Relaxed point defects in Bi7Ta3O18 (P1)

Each is one defect in a periodic cell, named by the atoms that it adds and removes. Nearby atoms may have rearranged, and its site needn't be the most stable one. Unless it was free, the lattice is the bulk crystal's, which may come from another functional.

Zr in place of one Bi atom (Bi27O72Ta12Zr, atomic moments summing to 0.7 μB), loosely relaxed in r2SCAN:
112
Lattice="-6.6452 -7.6147 0.0371 -6.6654 7.6114 0.032 1.1461 3.792 -16.2097" pbc="T T T"
Bi -5.475 -3.763 -16.102
Bi -9.063 1.923 -16.067
Bi -5.511 3.806 -16.122
Bi -2.377 5.656 -16.106
Bi -2.401 1.807 -16.043
Bi -9.024 5.758 -16
O -7.728 7.639 -15.629
O -7.095 0.017 -15.362
O -4.488 -1.516 -15.237
O -4.491 1.454 -15.229
O -1.239 3.793 -15.221
O -7.875 3.87 -15.159
O -4.485 5.97 -15.236
O -4.463 9.226 -15.229
O -2.31 6.008 -13.798
O -8.963 1.606 -13.723
O -2.32 1.638 -13.748
O -3.947 3.785 -13.668
O -8.975 5.98 -13.723
O -10.6 3.812 -13.62
Bi -7.448 0.002 -13.288
Ta -4.339 -1.899 -13.192
Ta -10.996 1.905 -13.171
Ta -4.367 1.886 -13.233
Ta -4.319 5.688 -13.163
Bi -7.459 7.616 -13.204
O -6.205 -2.295 -13.057
O -6.231 2.277 -13.101
Bi -7.911 3.82 -13.058
Bi -1.264 3.795 -13.112
O -6.218 9.896 -13.057
O -4.751 -0.007 -12.893
O -6.183 5.304 -12.946
O -4.639 7.607 -12.916
O -3.673 -2.134 -11.391
O -3.767 2.124 -11.386
O -3.604 5.435 -11.414
O -10.389 2.172 -11.345
O -9.449 0.014 -9.745
O -2.798 0.012 -9.708
O -1.335 2.32 -9.686
Bi -6.31 -3.735 -9.612
O -7.946 -2.24 -9.581
Ta -3.189 1.921 -9.558
O -7.98 2.317 -9.64
Bi -6.301 3.909 -9.645
O -7.966 5.384 -9.575
Bi -6.756 7.575 -9.556
Ta -3.245 -1.885 -9.485
Bi -6.696 -0.034 -9.533
Ta -9.827 1.915 -9.521
Ta -3.236 5.736 -9.479
O -5.206 -1.598 -9.162
O -5.215 6.014 -9.245
O -3.599 3.818 -9.092
O -11.841 1.573 -8.995
O -5.187 1.571 -9.017
O -10.238 3.815 -9.04
O -6.375 3.767 -7.552
O -6.357 -3.879 -7.512
O -9.718 -1.588 -7.459
O -3.09 -1.61 -7.455
O -6.939 0.076 -7.462
O -3.095 1.637 -7.466
O -9.759 1.597 -7.439
O -6.933 7.709 -7.442
Bi -11.962 1.797 -6.742
Bi -5.322 1.833 -6.74
Bi -8.694 3.81 -6.65
Bi -2.107 3.821 -6.663
Bi -5.371 -2.031 -6.172
Bi -8.818 -0.029 -6.186
Bi -2.177 -0.029 -6.228
Bi -5.466 5.58 -6.161
O -4.154 3.804 -5.752
O -4.069 -3.778 -5.709
O -11.017 -0.087 -5.407
O -4.381 -0.055 -5.449
O -7.779 5.38 -5.302
O -7.911 -2.274 -5.181
O -7.808 2.301 -5.214
O -1.391 2.401 -5.095
O -5.609 -2.299 -3.869
O -5.597 5.336 -3.84
O -0.54 0.024 -3.717
O -5.601 -5.444 -3.601
O -7.152 -0.03 -3.602
O -5.576 2.168 -3.506
Bi -4.1 -3.869 -3.341
Ta -7.57 1.895 -3.311
Ta -0.923 1.899 -3.304
Bi -4.079 3.752 -3.317
Ta -7.608 5.719 -3.262
Ta -7.595 -1.907 -3.243
O -2.802 -1.57 -3.178
Bi -11.144 0.045 -3.192
Bi -4.479 0.045 -3.187
O -9.476 1.505 -3.134
O -9.436 -1.55 -2.942
O -2.801 1.496 -2.867
O -7.789 3.806 -2.783
O -7.692 -3.804 -2.554
O -7.134 6.08 -1.414
O -7.025 -1.745 -1.307
O -7.314 1.589 -1.305
O -7.119 -5.842 -1.231
O -4.747 -3.765 -1.165
O -4.507 3.879 -1.126
O -11.248 -0.067 -0.662
O -4.623 0.132 -0.734
Zr -6.652 -3.817 -0.484
Bi -6.678 3.766 -0.388

Zr in place of one Bi atom (Bi27O72Ta12Zr, charge +1), loosely relaxed in HSE06:
112
Lattice="-6.6452 -7.6147 0.0371 -6.6654 7.6114 0.032 1.1461 3.792 -16.2097" pbc="T T T"
Bi -5.529 3.78 -16.159
Bi -5.484 -3.751 -16.145
Bi -2.387 5.634 -16.077
Bi -9.073 1.929 -16.047
Bi -2.444 1.878 -15.991
Bi -9.061 5.705 -15.945
O -7.098 0.013 -15.381
O -4.467 5.942 -15.282
O -4.461 9.256 -15.27
O -4.477 -1.556 -15.24
O -4.478 1.513 -15.231
O -1.299 3.762 -15.174
O -7.344 7.605 -15.237
O -7.933 3.878 -15.131
O -2.345 6.018 -13.804
O -9.003 1.582 -13.748
O -2.372 1.603 -13.706
O -9.024 6.005 -13.685
O -10.664 3.805 -13.591
O -4.007 3.792 -13.624
Bi -7.46 0.005 -13.326
Ta -4.367 -1.901 -13.175
Ta -11.025 1.899 -13.198
Ta -4.396 1.887 -13.209
Ta -4.347 5.696 -13.184
Bi -7.512 7.623 -13.194
O -6.241 -2.292 -13.065
O -6.264 2.277 -13.118
Bi -1.233 3.799 -13.084
O -6.261 9.867 -13.095
Bi -7.883 3.826 -13.046
O -6.234 5.341 -13.016
O -4.781 7.606 -13.048
O -4.8 -0.008 -12.937
O -3.713 -2.103 -11.397
O -10.427 2.082 -11.375
O -3.813 2.09 -11.384
O -3.685 5.533 -11.427
O -9.464 0.015 -9.72
O -2.821 0.009 -9.745
O -8.003 2.327 -9.677
O -1.353 2.318 -9.719
Bi -6.32 -3.71 -9.598
O -7.969 -2.243 -9.615
Ta -3.184 1.917 -9.56
Bi -6.32 3.912 -9.619
O -7.987 5.379 -9.571
Ta -3.247 -1.884 -9.483
Bi -6.678 -0.028 -9.536
Ta -9.83 1.917 -9.544
Ta -3.234 5.737 -9.481
Bi -6.691 7.577 -9.523
O -5.223 -1.61 -9.176
O -5.222 6.004 -9.203
O -10.264 3.811 -9.105
O -3.607 3.823 -9.149
O -11.836 1.561 -8.986
O -5.197 1.579 -9.014
O -6.339 -3.884 -7.508
O -9.7 -1.593 -7.476
O -3.114 -1.592 -7.479
O -6.92 0.093 -7.474
O -9.75 1.615 -7.457
O -3.098 1.63 -7.496
O -6.367 3.74 -7.534
O -6.916 7.717 -7.462
Bi -11.931 1.821 -6.754
Bi -5.313 1.839 -6.768
Bi -8.668 3.796 -6.607
Bi -2.096 3.829 -6.625
Bi -2.162 -0.031 -6.265
Bi -5.327 -2.035 -6.158
Bi -8.8 -0.025 -6.231
Bi -5.436 5.577 -6.127
O -10.715 3.839 -5.665
O -4.128 3.816 -5.742
O -10.987 -0.101 -5.388
O -4.327 -0.076 -5.41
O -7.772 5.396 -5.312
O -7.905 -2.273 -5.18
O -7.807 2.294 -5.22
O -1.397 2.403 -5.086
O -5.597 -2.285 -3.877
O -5.591 5.331 -3.847
O -0.539 0.03 -3.734
O -5.592 -5.454 -3.608
O -7.152 -0.028 -3.61
O -5.571 2.173 -3.512
Bi -4.119 -3.868 -3.326
Ta -7.594 -1.895 -3.259
Ta -7.559 1.897 -3.313
Ta -0.919 1.89 -3.315
Bi -4.087 3.746 -3.305
Ta -7.602 5.722 -3.271
O -2.784 -1.558 -3.161
Bi -4.438 0.034 -3.217
Bi -11.106 0.06 -3.218
O -9.462 1.516 -3.136
O -9.415 -1.549 -2.94
O -2.787 1.499 -2.871
O -7.787 3.812 -2.819
O -7.647 -3.799 -2.575
O -7.078 6.105 -1.456
O -7.012 -1.761 -1.323
O -7.263 1.574 -1.335
O -7.107 -5.824 -1.247
O -4.735 -3.765 -1.145
O -4.459 3.858 -1.097
O -11.226 0.039 -0.577
O -4.586 -0.015 -0.618
Zr -6.643 -3.816 -0.51
Bi -6.616 3.757 -0.384

Zr in place of one Bi atom (Bi27O72Ta12Zr, atomic moments summing to 0.7 μB), loosely relaxed in HSE06:
112
Lattice="-6.6452 -7.6147 0.0371 -6.6654 7.6114 0.032 1.1461 3.792 -16.2097" pbc="T T T"
Bi -5.505 3.804 -16.16
Bi -5.484 -3.763 -16.132
Bi -9.09 1.946 -16.062
Bi -2.39 5.637 -16.069
Bi -2.436 1.776 -16.041
Bi -9.052 5.767 -15.986
O -7.842 7.625 -15.659
O -7.069 0.013 -15.373
O -4.484 -1.534 -15.234
O -4.484 1.463 -15.229
O -7.899 3.835 -15.173
O -1.264 3.83 -15.219
O -4.464 5.959 -15.226
O -4.452 9.249 -15.223
O -2.324 1.632 -13.759
O -2.303 6.013 -13.784
O -8.962 1.603 -13.721
O -8.976 5.978 -13.731
O -10.604 3.813 -13.591
O -3.951 3.787 -13.635
Bi -7.441 0.015 -13.319
Ta -4.337 -1.896 -13.193
Ta -10.997 1.902 -13.173
Ta -4.362 1.885 -13.237
Ta -4.321 5.696 -13.164
Bi -7.473 7.619 -13.218
O -6.219 2.275 -13.115
Bi -7.887 3.813 -13.082
Bi -1.24 3.801 -13.123
O -6.209 9.903 -13.069
O -6.195 -2.296 -13.044
O -6.178 5.305 -12.969
O -4.737 -0.007 -12.917
O -4.648 7.609 -12.948
O -3.657 -2.103 -11.394
O -3.769 2.091 -11.387
O -3.615 5.477 -11.409
O -10.391 2.132 -11.345
O -9.458 0.012 -9.711
O -2.804 0.011 -9.687
O -1.347 2.322 -9.695
Bi -6.34 -3.729 -9.609
O -7.956 -2.236 -9.572
Ta -3.19 1.918 -9.571
O -7.989 2.317 -9.647
Bi -6.329 3.916 -9.624
Bi -6.747 7.56 -9.552
Ta -3.259 -1.886 -9.499
Bi -6.694 -0.037 -9.534
Ta -9.826 1.916 -9.527
O -7.972 5.397 -9.527
Ta -3.244 5.733 -9.486
O -5.211 -1.6 -9.186
O -5.221 6.008 -9.241
O -10.238 3.817 -9.08
O -3.598 3.817 -9.123
O -11.839 1.566 -8.997
O -5.185 1.568 -9.017
O -6.341 -3.902 -7.521
O -9.717 -1.598 -7.464
O -3.131 -1.606 -7.451
O -6.925 0.093 -7.479
O -3.102 1.641 -7.47
O -6.353 3.74 -7.543
O -6.926 7.729 -7.462
O -9.763 1.61 -7.441
Bi -11.982 1.795 -6.786
Bi -5.312 1.834 -6.776
Bi -8.675 3.805 -6.605
Bi -2.102 3.832 -6.62
Bi -2.186 -0.025 -6.266
Bi -5.294 -2.018 -6.181
Bi -8.83 -0.032 -6.233
Bi -5.442 5.574 -6.125
O -4.03 -3.743 -5.69
O -4.135 3.813 -5.739
O -10.984 -0.127 -5.396
O -4.347 -0.08 -5.445
O -7.773 5.38 -5.29
O -7.837 2.32 -5.18
O -7.973 -2.276 -5.134
O -1.353 2.395 -5.096
O -5.62 -2.303 -3.89
O -5.591 5.337 -3.842
O -0.525 0.023 -3.677
O -5.591 -5.45 -3.594
O -7.158 -0.029 -3.559
O -5.571 2.149 -3.518
Bi -4.132 -3.86 -3.342
Ta -7.57 1.899 -3.296
Ta -0.91 1.897 -3.307
Bi -4.109 3.749 -3.297
Ta -7.602 -1.902 -3.238
O -2.789 -1.577 -3.161
Bi -11.104 0.045 -3.198
Bi -4.449 0.064 -3.195
Ta -7.608 5.722 -3.25
O -9.463 1.512 -3.101
O -9.421 -1.547 -2.871
O -2.787 1.5 -2.907
O -7.742 3.808 -2.765
O -7.673 -3.807 -2.554
O -7.148 6.066 -1.405
O -6.99 -1.766 -1.307
O -7.291 1.613 -1.298
O -7.108 -5.837 -1.241
O -4.745 -3.765 -1.156
O -4.6 3.884 -1.152
O -4.645 0.177 -0.765
O -11.283 -0.103 -0.682
Zr -6.658 -3.819 -0.5
Bi -6.67 3.763 -0.375

Zr in place of one Bi atom (Bi27O72Ta12Zr, charge -1), relaxed in HSE06:
112
Lattice="-6.6452 -7.6147 0.0371 -6.6654 7.6114 0.032 1.1461 3.792 -16.2097" pbc="T T T"
Bi -5.539 3.814 -16.155
Bi -5.509 -3.762 -16.124
Bi -2.486 1.806 -16.113
Bi -9.114 1.883 -16.126
Bi -2.417 5.685 -16.131
Bi -9.071 5.729 -16.044
O -7.121 0.011 -15.365
O -1.207 3.806 -15.27
O -4.496 -1.511 -15.242
O -4.509 1.434 -15.229
O -7.814 3.891 -15.199
O -4.431 5.9 -15.194
O -4.418 9.27 -15.194
O -2.259 1.595 -13.85
O -8.91 6.013 -13.815
O -2.264 6.022 -13.776
O -8.916 1.595 -13.681
O -10.496 3.815 -13.574
O -3.853 3.768 -13.612
Bi -7.427 0.002 -13.31
Ta -4.311 1.863 -13.263
Bi -7.229 7.585 -13.311
Ta -4.284 -1.889 -13.217
Bi -1.202 3.729 -13.186
O -6.12 -2.33 -13.064
Ta -10.905 1.913 -13.145
O -6.152 2.29 -13.119
Bi -7.842 3.849 -13.122
Ta -4.225 5.673 -13.135
O -6.134 9.89 -13.092
O -6.098 5.307 -12.958
O -4.686 -0.012 -12.9
O -4.558 7.603 -12.918
O -3.599 -2.089 -11.409
O -3.715 2.082 -11.397
O -3.546 5.447 -11.384
O -10.374 2.153 -11.307
O -9.448 0.014 -9.705
O -2.771 0.017 -9.68
O -1.333 2.327 -9.683
Bi -6.343 -3.731 -9.598
Ta -3.18 1.919 -9.577
O -7.974 2.312 -9.614
Bi -6.326 3.924 -9.615
O -7.949 5.406 -9.562
Bi -6.761 7.56 -9.57
O -7.936 -2.222 -9.537
Ta -3.243 -1.885 -9.506
Bi -6.695 -0.043 -9.527
Ta -9.814 1.918 -9.489
Ta -3.235 5.736 -9.452
O -5.208 6.018 -9.264
O -5.188 -1.587 -9.204
O -10.214 3.825 -9.068
O -3.586 3.816 -9.108
O -11.835 1.568 -8.987
O -5.168 1.555 -9.024
O -6.356 -3.896 -7.512
O -9.714 -1.593 -7.45
O -3.085 -1.616 -7.469
O -6.929 0.095 -7.468
O -3.1 1.644 -7.464
O -6.363 3.769 -7.535
O -6.931 7.719 -7.463
O -9.77 1.602 -7.425
Bi -11.998 1.771 -6.779
Bi -5.305 1.807 -6.779
Bi -8.687 3.808 -6.568
Bi -2.132 3.825 -6.608
Bi -2.197 -0.047 -6.265
Bi -8.836 -0.021 -6.196
Bi -5.364 -2.038 -6.141
Bi -5.478 5.555 -6.081
O -4.053 -3.733 -5.68
O -4.145 3.816 -5.699
O -4.393 -0.059 -5.501
O -11.008 -0.11 -5.418
O -7.781 5.393 -5.282
O -7.944 -2.265 -5.154
O -7.863 2.275 -5.157
O -1.365 2.391 -5.099
O -5.648 -2.3 -3.875
O -5.637 5.347 -3.778
O -0.556 0.029 -3.658
O -5.623 -5.437 -3.584
O -7.184 -0.026 -3.525
O -5.619 2.166 -3.427
Bi -4.137 -3.854 -3.321
Ta -0.928 1.901 -3.31
Ta -7.623 -1.894 -3.229
O -2.833 -1.563 -3.185
Bi -11.145 0.05 -3.195
Bi -4.483 0.089 -3.196
Ta -7.611 1.92 -3.237
Bi -4.137 3.756 -3.224
Ta -7.648 5.719 -3.196
O -9.507 1.511 -3.074
O -9.461 -1.558 -2.922
O -2.825 1.531 -2.907
O -7.841 3.818 -2.84
O -7.723 -3.805 -2.558
O -7.277 6.095 -1.352
O -7.08 -1.758 -1.292
O -7.154 -5.839 -1.231
O -4.87 -3.714 -1.232
O -7.407 1.607 -1.236
O -4.449 3.877 -1.04
O -4.684 0.233 -0.857
O -11.323 -0.177 -0.769
Zr -6.706 -3.824 -0.499
O -9.145 3.829 0.028
Bi -6.864 3.758 -0.009

Ge in place of one Bi atom (Bi27GeO72Ta12, charge -1), loosely relaxed in r2SCAN:
112
Lattice="-6.6452 -7.6147 0.0371 -6.6654 7.6114 0.032 1.1461 3.792 -16.2097" pbc="T T T"
Bi -2.37 5.676 -15.965
Bi -9.063 1.879 -15.947
Bi -2.387 1.861 -15.945
Bi -9.003 5.697 -15.896
O -4.49 -1.646 -15.226
O -7.325 -0.018 -15.187
O -4.477 1.584 -15.208
O -4.509 5.957 -15.239
O -4.495 9.206 -15.223
O -1.278 3.816 -15.075
O -7.336 7.593 -15.138
O -7.934 3.81 -15.042
O -2.429 6.002 -13.691
O -9.076 1.588 -13.638
O -2.414 1.598 -13.638
O -10.752 3.782 -13.591
O -4.095 3.793 -13.624
O -9.075 5.991 -13.63
Ta -4.448 1.893 -13.161
Ta -4.424 -1.932 -13.133
Bi -7.557 -0.009 -13.13
Ta -11.102 1.888 -13.131
Ta -4.434 5.682 -13.129
O -6.315 -2.284 -12.958
O -6.337 2.24 -13.015
Bi -1.309 3.782 -12.98
O -6.321 5.323 -12.96
Bi -7.526 7.605 -13.045
O -4.874 7.594 -12.984
O -6.342 9.857 -13.014
O -4.854 -0.019 -12.937
Bi -7.963 3.798 -12.949
O -3.782 -2.184 -11.382
O -3.871 2.16 -11.367
O -3.775 5.476 -11.373
O -10.481 2.11 -11.335
O -9.461 0.001 -9.764
O -2.958 0 -9.838
O -7.999 2.32 -9.684
O -1.415 2.425 -9.743
Bi -6.246 -3.712 -9.641
O -7.984 -2.268 -9.596
Bi -6.25 3.922 -9.629
O -8.076 5.2 -9.623
Ta -3.204 -1.879 -9.479
Bi -6.673 -0.03 -9.504
Ta -9.831 1.908 -9.495
Ta -3.172 1.903 -9.549
Ta -3.244 5.74 -9.442
Ge -6.406 7.587 -9.387
O -5.264 -1.652 -9.132
O -10.363 3.775 -9.067
O -3.685 3.829 -9.1
O -5.229 6.063 -9.087
O -11.832 1.453 -8.953
O -5.241 1.606 -8.997
O -6.34 -3.897 -7.544
O -3.074 -1.585 -7.513
O -9.715 1.606 -7.458
O -3.082 1.603 -7.521
O -6.344 3.763 -7.534
O -6.833 7.682 -7.504
O -9.702 -1.581 -7.444
O -6.908 0.086 -7.427
Bi -11.998 1.77 -6.717
Bi -5.297 1.844 -6.725
Bi -8.67 3.794 -6.686
Bi -2.007 3.805 -6.719
Bi -2.057 -0.025 -6.291
Bi -5.324 -2.034 -6.211
Bi -8.77 -0.008 -6.169
Bi -5.371 5.583 -6.224
O -10.669 3.845 -5.653
O -4.045 3.798 -5.715
O -11.022 -0.066 -5.401
O -4.32 -0.068 -5.449
O -7.759 5.389 -5.367
O -7.762 -2.239 -5.349
O -7.788 2.299 -5.293
O -1.133 2.285 -5.337
O -5.561 -2.266 -3.881
O -5.576 5.342 -3.879
O -7.149 0.008 -3.806
O -7.166 7.621 -3.814
O -5.559 -5.404 -3.557
O -5.568 2.206 -3.572
Ta -7.533 1.892 -3.373
Ta -0.884 1.892 -3.414
Bi -4.021 -3.854 -3.326
Ta -7.557 -1.901 -3.342
Bi -4.439 0.027 -3.269
Bi -4.041 3.76 -3.335
Ta -7.565 5.714 -3.344
O -9.415 -1.512 -3.156
O -2.76 -1.522 -3.193
Bi -11.108 0.037 -3.217
O -9.462 1.53 -3.185
O -2.806 1.539 -3.198
O -7.811 -3.8 -2.885
O -7.825 3.814 -2.887
O -7.015 -1.574 -1.494
O -7.032 6.052 -1.499
O -7.221 -6.035 -1.396
O -7.237 1.576 -1.395
O -4.464 3.842 -1.051
O -4.431 -3.768 -1.033
O -11.203 0.013 -0.569
O -4.548 -0.002 -0.604
Bi -6.598 -3.845 -0.392
Bi -6.633 3.768 -0.373
Bi -6.638 -7.597 0.03
Bi -6.647 0.006 0.027

Ge in place of one Bi atom (Bi27GeO72Ta12, charge +1), loosely relaxed in r2SCAN:
112
Lattice="-6.6452 -7.6147 0.0371 -6.6654 7.6114 0.032 1.1461 3.792 -16.2097" pbc="T T T"
Bi -5.459 -3.785 -16.026
Bi -5.474 3.74 -16.035
Ge -4.928 -0.023 -15.946
O -6.682 -0.023 -15.492
O -4.324 5.941 -15.37
O -4.323 9.244 -15.362
O -1.146 3.694 -15.313
O -7.806 3.895 -15.268
O -7.262 7.581 -15.345
O -4.27 -1.532 -15.218
O -4.283 1.496 -15.222
O -2.167 6.033 -13.869
O -8.818 1.552 -13.827
O -3.733 3.778 -13.652
O -10.395 3.804 -13.606
O -2.198 1.592 -13.482
Bi -7.259 -0.029 -13.396
O -8.861 5.99 -13.428
Ta -10.833 1.88 -13.266
Ta -4.181 5.702 -13.325
Bi -7.402 7.599 -13.26
O -6.078 -2.313 -13.22
Ta -4.176 -1.929 -13.152
Ta -4.183 1.897 -13.17
O -6.078 2.293 -13.222
Bi -1.14 3.75 -13.193
Bi -7.792 3.829 -13.151
O -6.042 5.283 -13.216
O -6.053 9.908 -13.228
O -4.566 7.595 -13.091
O -4.613 -0.013 -12.96
O -10.317 2.079 -11.4
O -3.636 5.504 -11.449
O -3.862 -2.159 -11.281
O -3.851 2.143 -11.293
O -2.762 -0.008 -9.767
Bi -6.217 -3.771 -9.682
O -9.373 -0.007 -9.723
O -7.925 2.27 -9.67
O -1.267 2.262 -9.722
Bi -6.291 3.797 -9.724
O -7.95 5.321 -9.659
O -7.899 -2.267 -9.636
Ta -3.141 5.702 -9.602
Bi -6.682 7.638 -9.577
Ta -3.149 -1.908 -9.489
Bi -6.668 -0.028 -9.539
Ta -9.797 1.9 -9.542
Ta -3.132 1.91 -9.519
O -11.82 1.593 -9.071
O -10.215 3.785 -9.11
O -3.515 3.814 -9.119
O -5.169 5.994 -9.113
O -5.197 -1.63 -9.005
O -5.188 1.613 -9.01
O -6.249 -3.844 -7.584
O -6.32 3.78 -7.628
O -3.127 -1.667 -7.472
O -9.752 -1.6 -7.492
O -6.875 0.002 -7.476
O -9.766 1.65 -7.474
O -3.108 1.602 -7.497
O -6.865 7.687 -7.513
Bi -5.232 1.916 -6.764
Bi -5.187 5.703 -6.776
Bi -11.866 1.873 -6.713
Bi -5.213 -1.901 -6.637
Bi -2.073 3.808 -6.551
Bi -8.771 3.793 -6.526
Bi -8.745 -0.075 -6.081
Bi -2.072 0.075 -6.082
O -4.185 3.832 -5.926
O -4.166 -3.802 -5.781
O -10.91 -0.093 -5.381
O -4.217 -0.007 -5.395
O -8.3 -2.174 -5.12
O -1.705 2.169 -5.128
O -8.261 2.301 -4.994
O -8.278 5.305 -4.989
O -5.905 -2.246 -3.762
O -5.91 -5.39 -3.746
O -7.561 0.025 -3.671
O -0.93 -0.036 -3.703
Bi -4.46 -3.818 -3.364
Bi -4.185 3.801 -3.285
O -5.897 5.339 -3.261
Bi -11.298 -0.066 -3.177
Bi -4.645 0.04 -3.195
Ta -7.795 1.914 -3.171
Ta -1.104 1.906 -3.163
O -5.886 2.26 -3.25
Ta -7.811 5.675 -3.167
Ta -7.756 -1.916 -3.141
O -8.118 -3.812 -2.813
O -9.738 -1.606 -2.756
O -3.088 1.588 -2.74
O -3.115 -1.567 -2.647
O -9.762 1.539 -2.635
O -8.146 3.797 -2.562
O -7.287 -6.134 -1.315
O -7.279 -1.481 -1.339
O -5.057 -3.801 -1.19
O -7.583 1.526 -1.113
O -4.254 3.813 -1.101
O -7.582 6.075 -1.115
O -11.169 -0.045 -0.719
O -4.516 0.02 -0.745
Bi -6.566 3.8 -0.393
Bi -3.194 -1.796 -0.316
Bi -9.856 1.781 -0.286
Bi -3.382 1.869 -0.105
Bi -10.048 -1.883 -0.036

Ge in place of one Bi atom (Bi27GeO72Ta12, atomic moments summing to 0.7 μB), loosely relaxed in r2SCAN:
112
Lattice="-6.6452 -7.6147 0.0371 -6.6654 7.6114 0.032 1.1461 3.792 -16.2097" pbc="T T T"
Bi -2.379 5.677 -15.952
Bi -9.038 1.868 -15.931
Bi -2.378 1.892 -15.942
Bi -8.991 5.695 -15.885
O -4.478 -1.633 -15.227
O -7.332 -0.018 -15.181
O -4.476 1.57 -15.217
O -4.51 5.962 -15.238
O -4.505 9.237 -15.238
O -1.284 3.799 -15.071
O -7.33 7.585 -15.127
O -7.919 3.817 -15.037
O -9.077 1.587 -13.653
O -2.434 5.998 -13.695
O -2.413 1.6 -13.642
O -10.766 3.791 -13.603
O -4.105 3.791 -13.637
O -9.075 5.992 -13.612
Ta -4.447 1.897 -13.16
Ta -4.431 -1.927 -13.14
Bi -7.557 -0.015 -13.126
Ta -11.089 1.894 -13.115
Ta -4.439 5.681 -13.133
Bi -7.533 7.609 -13.053
O -6.323 -2.271 -12.983
O -6.335 2.238 -13.008
Bi -1.297 3.783 -12.973
O -4.869 7.596 -12.981
O -6.338 9.855 -12.986
O -4.855 -0.014 -12.935
Bi -7.96 3.792 -12.944
O -6.323 5.327 -12.943
O -3.82 -2.177 -11.363
O -10.442 2.125 -11.35
O -3.853 2.162 -11.366
O -3.768 5.461 -11.381
O -9.44 -0.008 -9.786
O -2.996 -0.004 -9.823
O -7.996 2.328 -9.706
O -1.399 2.364 -9.69
Bi -6.2 -3.829 -9.599
O -7.976 -2.31 -9.626
Bi -6.271 3.9 -9.64
O -8.075 5.238 -9.609
Ta -3.218 -1.89 -9.485
Bi -6.636 -0.05 -9.496
Ta -9.816 1.889 -9.472
Ta -3.189 1.902 -9.538
Ta -3.181 5.722 -9.482
O -5.255 6.111 -9.155
O -11.878 1.48 -9.077
O -10.367 3.763 -9.075
O -3.698 3.835 -9.106
Ge -6.279 7.619 -9.13
O -5.267 -1.681 -9.042
O -5.256 1.623 -9
O -6.352 -3.881 -7.496
O -9.721 -1.58 -7.483
O -3.109 -1.6 -7.494
O -9.702 1.59 -7.49
O -3.114 1.603 -7.508
O -6.362 3.79 -7.54
O -6.887 0.045 -7.422
O -6.829 7.661 -7.404
Bi -5.302 1.882 -6.71
Bi -8.682 3.782 -6.696
Bi -2.031 3.822 -6.734
Bi -5.33 -1.972 -6.366
Bi -8.8 0.005 -6.21
Bi -2.116 -0.026 -6.25
Bi -12.098 1.943 -6.24
Bi -5.4 5.598 -6.178
O -10.731 3.828 -5.703
O -4.061 3.793 -5.711
O -4.342 -0.041 -5.462
O -7.771 -2.253 -5.353
O -11.014 -0.052 -5.36
O -1.054 2.259 -5.426
O -7.765 5.366 -5.371
O -7.835 2.289 -5.286
O -5.536 -5.402 -3.872
O -5.554 -2.22 -3.855
O -5.577 5.338 -3.878
O -7.189 7.603 -3.881
O -7.154 0.006 -3.795
O -5.578 2.204 -3.594
Ta -7.546 -1.905 -3.365
Ta -7.549 1.895 -3.363
Ta -0.882 1.873 -3.414
Bi -4.033 -3.789 -3.335
Bi -4.487 0.005 -3.285
O -2.775 1.529 -3.273
Bi -4.051 3.746 -3.326
Ta -7.573 5.719 -3.347
O -2.785 -1.546 -3.208
Bi -11.065 0.016 -3.166
O -9.421 -1.522 -3.148
O -9.461 1.523 -3.128
O -7.786 -3.822 -2.927
O -7.837 3.817 -2.889
O -7.018 -6.06 -1.523
O -7.042 -1.594 -1.488
O -7.025 6.073 -1.522
O -7.215 1.586 -1.394
O -4.458 -3.767 -1.088
O -4.468 3.829 -1.048
O -4.55 -0.011 -0.608
O -11.174 0.006 -0.544
Bi -6.59 -3.815 -0.39
Bi -6.626 3.768 -0.367
Bi -6.656 0 0.019
Bi -13.256 0.002 0.066
